Relaxed point defects in La3GaO6 (Cmc21)

Each is one defect in a periodic cell, named by the atoms that it adds and removes. Nearby atoms may have rearranged, and its site needn't be the most stable one. Unless it was free, the lattice is the bulk crystal's, which may come from another functional.

O in place of one La atom (Ga6La17O37, charge -3), loosely relaxed in r2SCAN:
60
Lattice="-4.7012 5.9138 -5.6849 -4.7012 -5.9138 -5.6849 -9.4024 0 5.6849" pbc="T T T"
O -11.043 -0.043 -9.631
La -9.347 -1.188 -8.554
O -6.251 -2.828 -7.403
O -13.951 -0.528 -7.333
O -8.133 2.741 -7.096
O -10.825 -0.107 -6.889
O -7.9 -0.113 -6.89
La -9.369 1.243 -5.614
La -6.497 -1.384 -5.475
La -15.913 -1.216 -5.433
La -12.249 -1.241 -5.45
La -7.561 4.655 -5.393
Ga -4.693 2.261 -5.255
Ga -9.388 -3.659 -5.243
Ga -14.047 2.292 -5.204
O -13.995 0.561 -4.518
O -4.647 0.563 -4.501
O -10.792 -2.802 -4.357
O -6.146 3.019 -4.35
O -7.973 -2.863 -4.297
O -14.051 -2.483 -4.278
O -12.646 3.124 -4.266
O -9.379 3.415 -4.203
O -4.701 -2.275 -4.117
O -10.889 0.145 -4.067
O -7.886 0.077 -4.083
O -17.111 0.026 -3.968
La -9.418 -1.251 -2.787
La -2.81 1.345 -2.666
La -7.557 -4.668 -2.583
La -11.262 -4.574 -2.563
La -12.291 1.248 -2.561
La -6.476 1.219 -2.619
La -15.964 1.322 -2.561
Ga -14.073 -2.174 -2.429
Ga -9.344 3.667 -2.372
Ga -4.772 -2.212 -2.307
O -2.169 -0.995 -1.934
O -12.513 -2.812 -1.657
O -14.087 -0.435 -1.675
O -4.923 -0.496 -1.557
O -10.765 2.82 -1.493
O -7.9 2.835 -1.493
O -6.206 -3.058 -1.404
O -4.659 2.528 -1.39
O -14.071 2.574 -1.39
O -12.355 5.615 -1.448
O -9.394 -3.364 -1.349
O -10.893 -0.125 -1.259
O -7.927 -0.141 -1.274
O -1.371 0.069 -1.211
La -9.392 1.285 -0.004
La -12.27 -1.321 0.294
La -6.501 -1.206 0.27
O -4.721 0.546 1.198
O -12.677 3.091 1.316
O -10.775 -2.82 1.382
O -7.878 0.246 1.523
O -10.821 0.252 1.506
La -9.308 -1.174 2.883

O in place of one La atom (Ga6La17O37, charge -5), loosely relaxed in r2SCAN:
60
Lattice="-4.7012 5.9138 -5.6849 -4.7012 -5.9138 -5.6849 -9.4024 0 5.6849" pbc="T T T"
O -11.023 -0.041 -9.633
La -9.348 -1.23 -8.515
O -6.39 -2.548 -7.327
O -13.874 -0.613 -7.319
O -8.048 2.795 -7.084
O -10.821 -0.146 -6.891
O -7.932 -0.066 -6.854
La -9.389 1.225 -5.595
La -12.263 -1.256 -5.445
La -6.526 -1.308 -5.39
La -15.92 -1.219 -5.429
La -7.57 4.635 -5.377
Ga -9.385 -3.699 -5.215
Ga -4.711 2.226 -5.199
Ga -14.116 2.299 -5.193
O -4.816 0.491 -4.548
O -14.085 0.574 -4.516
O -10.838 -2.875 -4.387
O -14.072 -2.295 -4.389
O -12.671 3.053 -4.264
O -8.016 -2.861 -4.239
O -6.116 3.016 -4.244
O -9.404 3.33 -4.151
O -4.738 -2.373 -4.119
O -10.924 0.137 -4.051
O -17.173 0.005 -3.951
O -7.953 0.099 -4.029
La -9.495 -1.256 -2.703
La -7.631 -4.728 -2.585
La -11.58 -4.503 -2.579
La -15.924 1.25 -2.56
Ga -14.082 -2.356 -2.46
La -6.452 1.155 -2.547
La -12.315 1.253 -2.525
La -2.495 1.421 -2.538
Ga -4.761 -2.298 -2.312
Ga -9.333 3.575 -2.318
O -12.326 -2.516 -1.735
O -14.087 -0.45 -1.723
O -4.917 -0.594 -1.565
O -6.18 -3.163 -1.409
O -1.751 -0.405 -1.38
O -4.633 2.468 -1.364
O -7.902 2.737 -1.432
O -10.774 2.8 -1.43
O -12.367 5.537 -1.438
O -9.445 -3.408 -1.347
O -14.114 2.564 -1.338
O -7.945 -0.214 -1.247
O -10.869 -0.036 -1.216
La -9.415 1.264 0.182
La -12.375 -1.307 0.271
La -6.5 -1.306 0.28
O -4.657 0.489 1.176
O -12.644 3.004 1.322
O -10.841 -2.842 1.416
O -11.005 0.038 1.476
O -7.827 0.053 1.458
O -9.401 1.597 2.924
La -9.418 -1.111 2.962

O in place of one La atom (Ga6La17O37, charge -2, atomic moments summing to 0.9 μB), loosely relaxed in r2SCAN:
60
Lattice="-4.7012 5.9138 -5.6849 -4.7012 -5.9138 -5.6849 -9.4024 0 5.6849" pbc="T T T"
O -10.856 0.151 -9.82
La -9.364 -1.232 -8.508
O -14.133 -0.581 -7.394
O -6.183 -3.069 -7.188
O -8.004 2.838 -7.116
O -10.89 -0.121 -6.966
O -7.936 -0.134 -6.938
La -9.389 1.227 -5.647
La -15.934 -1.279 -5.476
La -12.285 -1.235 -5.468
La -6.313 -1.198 -5.483
La -7.568 4.688 -5.457
Ga -9.371 -3.64 -5.29
Ga -14.043 2.277 -5.249
Ga -4.762 2.312 -5.228
O -13.971 0.501 -4.637
O -10.822 -2.864 -4.374
O -4.944 0.647 -4.435
O -7.996 -2.784 -4.336
O -14.105 -2.5 -4.323
O -12.57 3.036 -4.316
O -6.158 3.164 -4.284
O -4.957 -2.72 -4.157
O -17.295 0.132 -4.162
O -9.38 3.364 -4.234
O -7.894 0.114 -4.127
O -10.876 0.093 -4.036
La -9.325 -1.316 -2.892
La -7.502 -4.609 -2.669
La -2.885 1.173 -2.727
La -11.19 -4.657 -2.61
La -12.374 1.213 -2.582
La -15.963 1.299 -2.642
La -6.531 1.266 -2.62
Ga -14.155 -2.278 -2.455
Ga -4.717 -2.301 -2.406
Ga -9.416 3.601 -2.402
O -14.341 -0.492 -1.939
O -12.773 -3.25 -1.727
O -4.732 -0.562 -1.707
O -10.81 2.72 -1.485
O -7.96 2.853 -1.473
O -9.329 -3.396 -1.412
O -6.135 -3.098 -1.412
O -14.12 2.544 -1.367
O -4.702 2.517 -1.435
O -7.953 -0.177 -1.298
O -1.504 -0.161 -1.293
O -10.943 -0.353 -1.178
O -12.057 -0.136 -0.432
La -14.063 -4.593 -0.05
La -9.318 1.283 0.083
La -6.488 -1.289 0.213
O -4.613 0.538 1.108
O -12.698 3.078 1.349
O -10.654 -2.926 1.521
O -7.801 0.111 1.522
O -10.619 0.409 1.685
La -9.422 -1.245 2.795
O -7.876 -0.188 4.378

O in place of one La atom (Ga6La17O37, charge -4, atomic moments summing to 0.8 μB), loosely relaxed in r2SCAN:
60
Lattice="-4.7012 5.9138 -5.6849 -4.7012 -5.9138 -5.6849 -9.4024 0 5.6849" pbc="T T T"
O -11.04 -0.032 -9.635
La -9.362 -1.218 -8.534
O -6.336 -2.673 -7.288
O -13.89 -0.597 -7.312
O -8.057 2.79 -7.081
O -10.832 -0.142 -6.893
O -7.927 -0.089 -6.867
La -9.394 1.228 -5.604
La -12.264 -1.263 -5.449
La -6.516 -1.318 -5.399
La -15.908 -1.241 -5.412
La -7.581 4.643 -5.379
Ga -9.393 -3.686 -5.216
Ga -4.705 2.241 -5.212
Ga -14.113 2.3 -5.192
O -4.761 0.516 -4.521
O -14.067 0.565 -4.513
O -10.827 -2.844 -4.363
O -8.006 -2.86 -4.252
O -14.062 -2.421 -4.321
O -6.126 3.02 -4.27
O -12.678 3.082 -4.267
O -9.422 3.353 -4.175
O -4.727 -2.324 -4.098
O -10.923 0.131 -4.067
O -17.149 0 -3.958
O -7.936 0.101 -4.046
La -9.469 -1.273 -2.761
La -7.613 -4.711 -2.575
La -11.468 -4.54 -2.565
La -12.322 1.249 -2.557
La -6.45 1.176 -2.572
La -15.943 1.263 -2.56
La -2.612 1.381 -2.556
Ga -14.08 -2.311 -2.423
Ga -4.764 -2.266 -2.292
Ga -9.344 3.607 -2.347
O -12.388 -2.63 -1.652
O -14.095 -0.469 -1.713
O -4.91 -0.562 -1.538
O -10.77 2.785 -1.462
O -7.909 2.759 -1.466
O -12.314 5.503 -1.458
O -6.186 -3.128 -1.389
O -1.788 -0.42 -1.424
O -4.648 2.481 -1.365
O -14.104 2.554 -1.351
O -9.444 -3.403 -1.346
O -7.943 -0.203 -1.266
O -10.891 -0.092 -1.261
La -9.416 1.244 0.021
La -12.346 -1.301 0.293
La -6.519 -1.27 0.294
O -4.714 0.516 1.214
O -12.657 3.035 1.332
O -10.827 -2.823 1.426
O -10.942 0.13 1.467
O -7.89 0.153 1.468
La -9.413 -1.119 2.968
O -9.401 1.49 3.099

O in place of one Ga atom (Ga5La18O37, charge +1, atomic moments summing to 1.7 μB), loosely relaxed in r2SCAN:
60
Lattice="-4.7012 5.9138 -5.6849 -4.7012 -5.9138 -5.6849 -9.4024 0 5.6849" pbc="T T T"
O -10.921 0.121 -9.821
La -9.386 -1.214 -8.511
O -14.066 -0.511 -7.512
O -6.142 -3.067 -7.261
O -8.256 2.871 -7.267
O -10.917 -0.047 -6.962
O -7.894 -0.048 -6.967
La -15.956 -1.306 -5.494
La -12.29 -1.28 -5.473
La -9.397 1.143 -5.54
La -6.5 -1.304 -5.443
La -7.561 4.673 -5.438
Ga -9.398 -3.592 -5.29
Ga -14.069 2.247 -5.247
Ga -4.742 2.236 -5.23
O -4.699 -2.573 -4.709
O -14.125 0.498 -4.571
O -4.722 0.519 -4.45
O -10.834 -2.859 -4.345
O -7.975 -2.882 -4.295
O -14.103 -2.524 -4.285
O -12.623 3.031 -4.343
O -6.177 3.055 -4.334
O -9.397 3.358 -4.281
O -17.305 0.108 -4.152
O -10.915 0.088 -4.102
O -7.925 0.099 -4.076
La -9.416 -1.276 -2.781
La -7.636 -4.72 -2.673
La -15.847 1.146 -2.709
La -11.24 -4.617 -2.607
La -12.281 1.242 -2.59
La -6.55 1.302 -2.595
La -2.851 1.31 -2.637
Ga -14.095 -2.254 -2.443
Ga -9.405 3.633 -2.445
O -4.714 -2.486 -2.144
O -14.116 -0.51 -1.752
O -12.637 -3.058 -1.571
O -5.869 -3.024 -1.547
O -10.836 2.843 -1.514
O -7.991 2.842 -1.493
O -9.312 -3.391 -1.394
O -14.198 2.507 -1.383
O -4.706 2.668 -1.413
O -7.891 -0.169 -1.265
O -1.532 -0.191 -1.315
O -10.891 -0.126 -1.282
O -4.707 -0.125 -1.242
La -14.103 -4.664 -0.037
La -9.412 1.236 0.018
La -12.283 -1.31 0.259
La -6.527 -1.214 0.296
O -4.678 0.522 1.033
O -12.71 3.079 1.33
O -10.789 -2.866 1.377
O -10.875 0.14 1.567
O -7.892 0.141 1.561
La -9.403 -1.257 2.85
O -7.888 -0.143 4.361

O in place of one Ga atom (Ga5La18O37, charge +3), loosely relaxed in r2SCAN:
60
Lattice="-4.7012 5.9138 -5.6849 -4.7012 -5.9138 -5.6849 -9.4024 0 5.6849" pbc="T T T"
O -10.96 0.062 -9.833
La -9.413 -1.222 -8.504
O -14.108 -0.399 -7.788
O -8.274 2.89 -7.492
O -6.101 -3.059 -7.081
O -7.873 -0.075 -6.926
O -10.924 -0.023 -6.944
La -4.716 -4.744 -5.685
La -9.413 1.185 -5.576
La -7.478 4.529 -5.499
Ga -9.399 -3.459 -5.388
La -12.302 -1.258 -5.44
La -6.518 -1.208 -5.436
Ga -14.103 2.23 -5.264
Ga -4.7 2.167 -5.213
O -14.17 0.466 -4.618
O -10.83 -2.912 -4.361
O -7.973 -2.903 -4.364
O -4.693 0.438 -4.427
O -12.652 2.987 -4.341
O -6.143 2.987 -4.331
O -9.389 3.371 -4.326
O -14.088 -2.545 -4.19
O -17.327 0.074 -4.135
O -10.906 0.089 -4.094
O -7.92 0.118 -4.096
O -4.734 -2.776 -3.863
La -9.403 -1.257 -2.777
La -7.584 -4.682 -2.67
La -15.859 1.163 -2.725
La -12.264 1.261 -2.574
La -6.58 1.341 -2.565
La -2.803 1.345 -2.588
La -11.303 -4.586 -2.547
O -4.702 -2.415 -2.461
Ga -9.408 3.681 -2.488
Ga -14.095 -2.246 -2.361
O -5.878 -2.911 -1.781
O -14.119 -0.501 -1.688
O -4.705 2.672 -1.505
O -10.817 2.876 -1.528
O -7.997 2.925 -1.494
O -9.311 -3.372 -1.405
O -12.694 -3.057 -1.378
O -14.199 2.493 -1.36
O -1.474 -0.174 -1.298
O -7.915 -0.133 -1.264
O -10.903 -0.142 -1.232
O -4.688 -0.116 -1.022
La -9.385 1.26 0.049
La -11.266 4.573 0.212
La -6.598 -1.304 0.265
La -12.242 -1.24 0.288
O -4.656 0.473 0.389
O -12.676 3.029 1.349
O -10.809 -2.854 1.359
O -10.866 0.145 1.584
O -7.859 0.116 1.581
La -9.382 -1.275 2.857
O -7.925 -0.133 4.415

O in place of one Ga atom (Ga5La18O37, charge -1), loosely relaxed in r2SCAN:
60
Lattice="-4.7012 5.9138 -5.6849 -4.7012 -5.9138 -5.6849 -9.4024 0 5.6849" pbc="T T T"
O -10.929 0.161 -9.835
La -9.402 -1.219 -8.541
O -6.166 -3.097 -7.314
O -14.08 -0.582 -7.319
O -8.177 2.87 -7.07
O -10.902 -0.107 -6.969
O -7.906 -0.082 -6.994
La -9.386 1.181 -5.587
La -15.933 -1.281 -5.48
La -12.255 -1.321 -5.489
La -6.539 -1.341 -5.478
La -7.668 4.754 -5.463
Ga -9.393 -3.711 -5.28
Ga -4.762 2.282 -5.256
Ga -14.069 2.279 -5.233
O -4.717 -2.55 -4.825
O -14.126 0.55 -4.519
O -4.725 0.554 -4.518
O -10.827 -2.889 -4.356
O -6.193 3.093 -4.356
O -7.975 -2.885 -4.308
O -14.102 -2.518 -4.305
O -12.625 3.076 -4.347
O -17.296 0.141 -4.166
O -9.414 3.378 -4.219
O -10.918 0.092 -4.117
O -7.928 0.091 -4.091
La -9.421 -1.275 -2.817
La -15.92 1.217 -2.669
La -7.568 -4.656 -2.621
La -11.208 -4.643 -2.605
La -12.302 1.243 -2.62
La -6.486 1.232 -2.587
La -2.95 1.248 -2.621
Ga -14.11 -2.265 -2.461
Ga -9.406 3.618 -2.393
O -4.701 -3.144 -2.215
O -14.131 -0.517 -1.773
O -12.634 -3.054 -1.614
O -10.85 2.812 -1.487
O -7.982 2.79 -1.48
O -9.331 -3.386 -1.385
O -5.912 -3.035 -1.384
O -14.181 2.522 -1.417
O -4.696 2.76 -1.368
O -7.922 -0.188 -1.28
O -1.54 -0.186 -1.321
O -10.908 -0.137 -1.307
O -4.762 0.004 -1.293
La -14.116 -4.648 -0.046
La -9.428 1.22 0.004
La -12.323 -1.297 0.235
La -6.438 -1.151 0.226
O -12.723 3.096 1.321
O -10.811 -2.837 1.366
O -4.658 0.568 1.381
O -7.89 0.166 1.543
O -10.894 0.146 1.558
La -9.403 -1.238 2.828
O -7.895 -0.165 4.356

O in place of one Ga atom (Ga5La18O37, charge -3), loosely relaxed in r2SCAN:
60
Lattice="-4.7012 5.9138 -5.6849 -4.7012 -5.9138 -5.6849 -9.4024 0 5.6849" pbc="T T T"
O -10.894 0.149 -9.883
La -9.358 -1.229 -8.579
O -14.056 -0.562 -7.357
O -6.149 -3.089 -7.313
O -10.849 -0.212 -7.06
O -7.866 -0.178 -7.041
O -7.675 2.675 -6.819
O -11.502 2.401 -6.222
La -9.324 1.287 -5.763
La -7.59 4.61 -5.565
La -6.499 -1.31 -5.478
La -15.886 -1.225 -5.485
La -12.226 -1.237 -5.52
Ga -9.384 -3.679 -5.286
Ga -4.681 2.29 -5.264
O -4.679 -2.547 -4.782
O -13.996 0.556 -4.618
O -4.675 0.552 -4.554
O -10.82 -2.831 -4.385
O -7.967 -2.846 -4.343
O -14.08 -2.5 -4.32
O -6.047 3.102 -4.273
O -10.871 0.125 -4.154
O -17.258 0.185 -4.192
O -12.754 3.155 -4.183
O -9.37 3.408 -4.244
O -7.875 0.136 -4.141
La -9.4 -1.235 -2.892
La -11.191 -4.637 -2.672
La -12.284 1.265 -2.67
La -7.553 -4.661 -2.641
La -6.452 1.232 -2.608
La -2.931 1.233 -2.627
La -15.952 1.344 -2.577
Ga -14.105 -2.255 -2.476
Ga -9.37 3.635 -2.418
O -14.086 -0.514 -1.776
O -5.932 -3.096 -1.668
O -12.642 -3.062 -1.638
O -10.807 2.838 -1.509
O -7.958 2.799 -1.499
O -9.474 -3.338 -1.428
O -4.742 -0.065 -1.399
O -1.505 -0.149 -1.355
O -14.029 2.545 -1.408
O -4.664 2.711 -1.391
O -7.919 -0.174 -1.325
O -10.883 -0.119 -1.336
La -14.099 -4.64 -0.041
La -9.409 1.238 -0.029
La -6.439 -1.244 0.122
La -12.286 -1.305 0.194
Ga -9.34 -3.604 0.409
O -10.822 -2.842 1.323
O -4.698 0.608 1.333
O -12.617 3.089 1.298
O -10.882 0.157 1.521
O -7.876 0.168 1.483
La -9.379 -1.219 2.807
O -7.862 -0.15 4.338

O in place of one Ga atom (Ga5La18O37, charge -5), loosely relaxed in r2SCAN:
60
Lattice="-4.7012 5.9138 -5.6849 -4.7012 -5.9138 -5.6849 -9.4024 0 5.6849" pbc="T T T"
O -10.902 0.167 -9.874
La -9.457 -1.248 -8.597
O -6.181 -3.04 -7.315
O -14.135 -0.656 -7.258
O -10.948 -0.213 -7.025
O -8 -0.213 -7.046
O -7.728 2.465 -6.63
La -9.469 1.24 -5.72
La -6.681 -1.402 -5.523
La -15.908 -1.294 -5.469
La -12.28 -1.327 -5.527
Ga -9.497 -3.928 -5.382
Ga -14.057 2.209 -5.259
Ga -4.774 2.292 -5.241
O -4.879 -2.552 -4.704
O -14.022 0.467 -4.593
O -10.92 -2.986 -4.471
O -4.792 0.575 -4.496
O -8.108 -2.931 -4.421
O -14.092 -2.515 -4.282
O -6.144 3.124 -4.296
O -9.432 3.375 -4.262
O -17.244 0.142 -4.158
O -12.719 3.033 -4.232
O -10.971 0.038 -4.103
O -7.984 0.056 -4.108
La -9.487 -1.321 -2.85
La -11.233 -4.703 -2.656
La -7.519 -4.618 -2.673
O -2.916 -1.186 -2.708
La -12.358 1.162 -2.578
La -6.53 1.222 -2.634
La -2.916 1.207 -2.592
La -16.015 1.308 -2.524
Ga -14.103 -2.24 -2.427
Ga -9.429 3.615 -2.447
O -14.211 -0.475 -1.781
O -12.662 -3.065 -1.593
O -7.989 2.776 -1.565
O -10.837 2.756 -1.524
O -9.428 -3.431 -1.408
O -7.97 -0.237 -1.351
O -14.112 2.552 -1.39
O -4.728 2.759 -1.442
O -10.953 -0.2 -1.267
O -6.323 -3.222 -1.165
O -1.285 0.033 -1.221
O -4.919 0.224 -1.026
La -2.922 -1.332 -0.186
La -9.402 1.2 -0.061
La -14.014 -4.616 0.009
La -6.527 -1.348 0.167
La -12.404 -1.285 0.63
O -10.809 -2.939 1.309
O -12.697 3.073 1.286
O -7.944 0.083 1.513
O -10.79 0.39 1.505
O -4.74 0.56 1.567
La -9.53 -1.21 2.831
O -7.849 -0.232 4.349

O in place of one Ga atom (Ga5La18O37, charge +2, atomic moments summing to 0.9 μB), loosely relaxed in r2SCAN:
60
Lattice="-4.7012 5.9138 -5.6849 -4.7012 -5.9138 -5.6849 -9.4024 0 5.6849" pbc="T T T"
O -10.946 0.11 -9.807
La -9.385 -1.196 -8.507
O -14.058 -0.405 -7.8
O -8.237 2.867 -7.293
O -6.136 -3.057 -7.223
O -7.888 -0.058 -6.944
O -10.91 -0.046 -6.929
La -4.71 -4.669 -5.697
La -15.984 -1.324 -5.47
La -9.391 1.143 -5.53
Ga -9.405 -3.456 -5.386
La -12.303 -1.269 -5.444
La -6.479 -1.278 -5.42
La -7.492 4.581 -5.436
Ga -14.103 2.221 -5.244
Ga -4.718 2.198 -5.201
O -4.709 -2.587 -4.64
O -14.159 0.452 -4.632
O -10.839 -2.907 -4.37
O -4.707 0.497 -4.396
O -7.997 -2.93 -4.323
O -14.096 -2.529 -4.253
O -12.655 2.979 -4.316
O -6.155 3.018 -4.307
O -9.399 3.362 -4.317
O -17.313 0.106 -4.137
O -10.924 0.07 -4.082
O -7.928 0.088 -4.058
La -9.431 -1.264 -2.745
La -15.851 1.143 -2.693
La -7.559 -4.67 -2.621
La -11.284 -4.597 -2.566
La -12.268 1.25 -2.552
La -6.571 1.306 -2.569
La -2.824 1.316 -2.62
Ga -9.404 3.669 -2.484
Ga -14.096 -2.241 -2.417
O -4.679 -2.496 -2.203
O -14.114 -0.497 -1.727
O -5.843 -2.994 -1.574
O -12.642 -3.037 -1.526
O -4.709 2.678 -1.5
O -10.822 2.891 -1.527
O -7.997 2.9 -1.502
O -9.3 -3.374 -1.382
O -1.524 -0.197 -1.299
O -14.2 2.499 -1.347
O -7.908 -0.162 -1.248
O -10.888 -0.114 -1.25
O -4.717 -0.109 -0.983
La -9.405 1.247 0.044
La -12.273 -1.305 0.297
La -6.614 -1.31 0.302
O -4.695 0.485 0.414
O -12.692 3.064 1.346
O -10.799 -2.879 1.395
O -10.859 0.144 1.59
O -7.881 0.12 1.583
La -9.403 -1.268 2.875
O -7.896 -0.131 4.387

O in place of one Ga atom (Ga5La18O37, charge -2, atomic moments summing to 0.8 μB), loosely relaxed in r2SCAN:
60
Lattice="-4.7012 5.9138 -5.6849 -4.7012 -5.9138 -5.6849 -9.4024 0 5.6849" pbc="T T T"
O -10.871 0.142 -9.864
La -9.347 -1.228 -8.571
O -14.065 -0.51 -7.428
O -6.138 -3.049 -7.302
O -10.851 -0.234 -7.066
O -7.878 -0.208 -7.029
O -7.639 2.657 -6.797
O -11.504 2.381 -6.282
La -9.349 1.283 -5.781
La -6.475 -1.29 -5.456
La -15.883 -1.209 -5.49
La -12.256 -1.201 -5.516
La -7.528 4.552 -5.523
Ga -9.394 -3.616 -5.287
Ga -4.654 2.266 -5.251
O -4.673 -2.534 -4.749
O -14.017 0.55 -4.617
O -4.671 0.545 -4.5
O -10.827 -2.808 -4.388
O -7.978 -2.833 -4.34
O -14.08 -2.493 -4.306
O -6.022 3.095 -4.261
O -9.375 3.401 -4.251
O -10.881 0.13 -4.154
O -17.263 0.171 -4.177
O -12.774 3.152 -4.194
O -7.891 0.163 -4.144
La -9.407 -1.219 -2.872
La -7.543 -4.656 -2.662
La -11.203 -4.624 -2.682
La -12.275 1.274 -2.658
La -6.545 1.299 -2.651
La -2.834 1.293 -2.666
La -15.936 1.322 -2.564
Ga -14.087 -2.224 -2.463
Ga -9.391 3.664 -2.429
O -14.074 -0.492 -1.753
O -5.921 -3.079 -1.689
O -12.635 -3.056 -1.632
O -7.971 2.839 -1.51
O -10.81 2.863 -1.506
O -9.5 -3.333 -1.424
O -4.725 -0.253 -1.413
O -14.013 2.547 -1.386
O -4.677 2.528 -1.43
O -10.873 -0.102 -1.328
O -7.904 -0.15 -1.318
O -1.51 -0.127 -1.339
La -14.088 -4.622 -0.024
La -9.398 1.254 -0.021
La -12.276 -1.315 0.202
La -6.53 -1.318 0.184
Ga -9.375 -3.612 0.41
O -4.709 0.564 1.113
O -10.831 -2.849 1.349
O -12.596 3.082 1.302
O -10.862 0.159 1.522
O -7.891 0.152 1.502
La -9.386 -1.224 2.838
O -7.859 -0.123 4.344

O in place of one Ga atom (Ga5La18O37, charge -4, atomic moments summing to 0.9 μB), loosely relaxed in r2SCAN:
60
Lattice="-4.7012 5.9138 -5.6849 -4.7012 -5.9138 -5.6849 -9.4024 0 5.6849" pbc="T T T"
O -10.905 0.148 -9.896
La -9.432 -1.236 -8.587
O -6.163 -3.061 -7.305
O -14.173 -0.647 -7.255
O -10.951 -0.222 -7.035
O -7.968 -0.209 -7.041
O -7.789 2.486 -6.603
La -9.486 1.23 -5.712
La -7.632 4.574 -5.658
La -6.638 -1.385 -5.508
La -12.282 -1.343 -5.532
La -15.914 -1.25 -5.456
Ga -9.469 -3.936 -5.394
Ga -14.085 2.218 -5.271
Ga -4.748 2.284 -5.239
O -4.779 -2.541 -4.699
O -14.041 0.484 -4.584
O -10.893 -2.997 -4.479
O -4.727 0.566 -4.475
O -8.067 -2.945 -4.435
O -14.104 -2.518 -4.28
O -6.124 3.106 -4.284
O -17.268 0.194 -4.166
O -12.745 3.046 -4.245
O -9.456 3.365 -4.239
O -10.972 0.025 -4.115
O -7.96 0.05 -4.115
La -9.469 -1.333 -2.881
La -11.228 -4.71 -2.672
La -7.522 -4.611 -2.656
La -12.374 1.171 -2.616
La -6.55 1.236 -2.617
La -2.944 1.265 -2.612
La -16.064 1.374 -2.512
Ga -14.098 -2.241 -2.435
O -2.708 -1.267 -2.439
Ga -9.472 3.613 -2.425
O -14.155 -0.498 -1.73
O -12.645 -3.051 -1.588
O -8.019 2.779 -1.552
O -10.874 2.756 -1.505
O -4.698 2.763 -1.453
O -9.439 -3.433 -1.421
O -7.996 -0.226 -1.351
O -14.121 2.533 -1.388
O -10.955 -0.207 -1.303
O -1.401 0.003 -1.293
O -6.339 -3.223 -1.171
O -4.921 0.226 -1.063
La -9.43 1.202 -0.053
La -14.067 -4.618 -0.015
La -6.538 -1.341 0.136
La -12.357 -1.28 0.385
O -10.836 -2.892 1.28
O -12.686 3.092 1.297
O -7.951 0.092 1.504
O -10.861 0.306 1.481
O -4.706 0.533 1.54
La -9.488 -1.237 2.807
O -7.897 -0.21 4.352

La in place of one O atom (Ga6La19O35, charge +1), loosely relaxed in r2SCAN:
60
Lattice="-4.7012 5.9138 -5.6849 -4.7012 -5.9138 -5.6849 -9.4024 0 5.6849" pbc="T T T"
O -10.911 0.179 -9.792
La -9.411 -1.193 -8.499
O -14.071 -0.517 -7.394
O -6.014 -2.914 -7.134
O -10.905 -0.252 -6.96
O -7.837 -0.154 -6.92
O -11.269 2.527 -6.541
La -4.713 -4.618 -5.615
La -9.422 1.146 -5.553
La -15.915 -1.186 -5.518
La -12.259 -1.314 -5.404
La -6.366 -1.263 -5.358
Ga -9.297 -3.678 -5.307
La -7.67 4.723 -5.345
Ga -4.796 2.292 -5.179
O -4.216 -2.355 -5.052
Ga -14.051 2.231 -5.113
O -14.09 0.485 -4.538
O -10.759 -2.894 -4.415
O -7.909 -2.865 -4.371
O -14.306 -2.566 -4.254
O -4.741 0.606 -4.283
O -6.181 3.117 -4.244
O -9.392 3.337 -4.185
O -10.884 0.051 -4.104
O -17.311 0.178 -4.118
O -7.831 0.159 -4.078
O -12.744 3.09 -4.118
La -3.421 -1.227 -3.224
La -9.212 -1.257 -2.905
La -2.537 1.742 -2.793
La -11.153 -4.726 -2.739
La -7.629 -4.738 -2.551
La -15.832 1.103 -2.589
La -12.224 1.297 -2.555
Ga -14.05 -2.149 -2.477
La -6.461 1.26 -2.509
Ga -9.368 3.631 -2.369
Ga -5.323 -2.817 -2.209
O -12.62 -3.164 -1.918
O -13.901 -0.446 -1.795
O -4.516 2.436 -1.467
O -4.812 -0.847 -1.374
O -1.701 -0.149 -1.385
O -10.665 -0.011 -1.422
O -7.96 2.831 -1.424
O -10.834 2.905 -1.449
O -14.19 2.5 -1.322
O -9.691 -3.231 -1.202
O -7.849 -0.169 -1.244
La -11.643 -1.745 -0.404
La -9.343 1.255 0.007
La -6.55 -1.335 0.331
O -4.645 0.535 1.197
O -12.735 3.2 1.264
O -10.946 0.06 1.471
O -10.824 -2.883 1.575
O -7.956 0.121 1.59
La -9.354 -1.234 2.942
O -7.949 -0.065 4.419

La in place of one O atom (Ga6La19O35, charge +3), relaxed in r2SCAN:
60
Lattice="-4.7012 5.9138 -5.6849 -4.7012 -5.9138 -5.6849 -9.4024 0 5.6849" pbc="T T T"
O -10.823 0.354 -9.699
La -9.393 -1.151 -8.479
O -14.116 -0.512 -7.43
O -6.056 -2.961 -7.12
O -10.919 -0.217 -6.927
O -7.835 -0.18 -6.911
La -9.453 1.151 -5.576
La -15.888 -1.255 -5.521
La -12.308 -1.322 -5.462
Ga -9.343 -3.615 -5.283
La -6.479 -1.245 -5.287
Ga -14.148 2.245 -5.252
Ga -4.861 2.347 -5.257
La -7.653 4.896 -5.087
O -14.072 0.49 -4.573
O -4.811 0.63 -4.517
O -10.816 -2.837 -4.412
O -12.677 3.05 -4.395
O -7.974 -2.818 -4.279
O -4.574 -2.416 -4.271
O -14.21 -2.627 -4.229
O -17.277 0.061 -4.157
O -6.185 3.229 -4.229
O -9.407 3.336 -4.246
O -10.915 0.085 -4.111
O -7.936 0.177 -4.088
La -9.356 -1.253 -2.813
La -11.164 -4.57 -2.695
La -15.777 0.908 -2.667
La -12.252 1.251 -2.721
La -2.701 1.646 -2.748
La -6.621 1.435 -2.637
La -7.701 -4.684 -2.485
Ga -4.776 -3.161 -2.467
La -2.455 -1.687 -2.548
Ga -14.047 -2.26 -2.437
Ga -9.55 3.669 -2.439
O -13.933 -0.501 -1.777
O -11.169 3.081 -1.691
O -12.614 -3.037 -1.549
O -4.63 2.41 -1.453
O -9.488 -3.32 -1.372
O -6.362 -3.182 -1.43
O -4.358 -1.276 -1.449
O -14.579 2.673 -1.391
O -8.203 2.807 -1.444
O -7.845 -0.109 -1.309
O -10.83 -0.009 -1.306
O -1.531 -0.105 -1.191
La -14.044 -4.619 0.04
La -12.27 -1.227 -0.028
La -6.437 -1.34 0.059
La -9.332 1.184 0.052
O -4.677 0.568 1.137
O -12.733 3.118 1.213
O -10.891 -2.952 1.384
O -7.796 0.112 1.504
O -10.916 -0.018 1.64
La -8.871 -1.312 2.88
O -7.829 -0.015 4.384
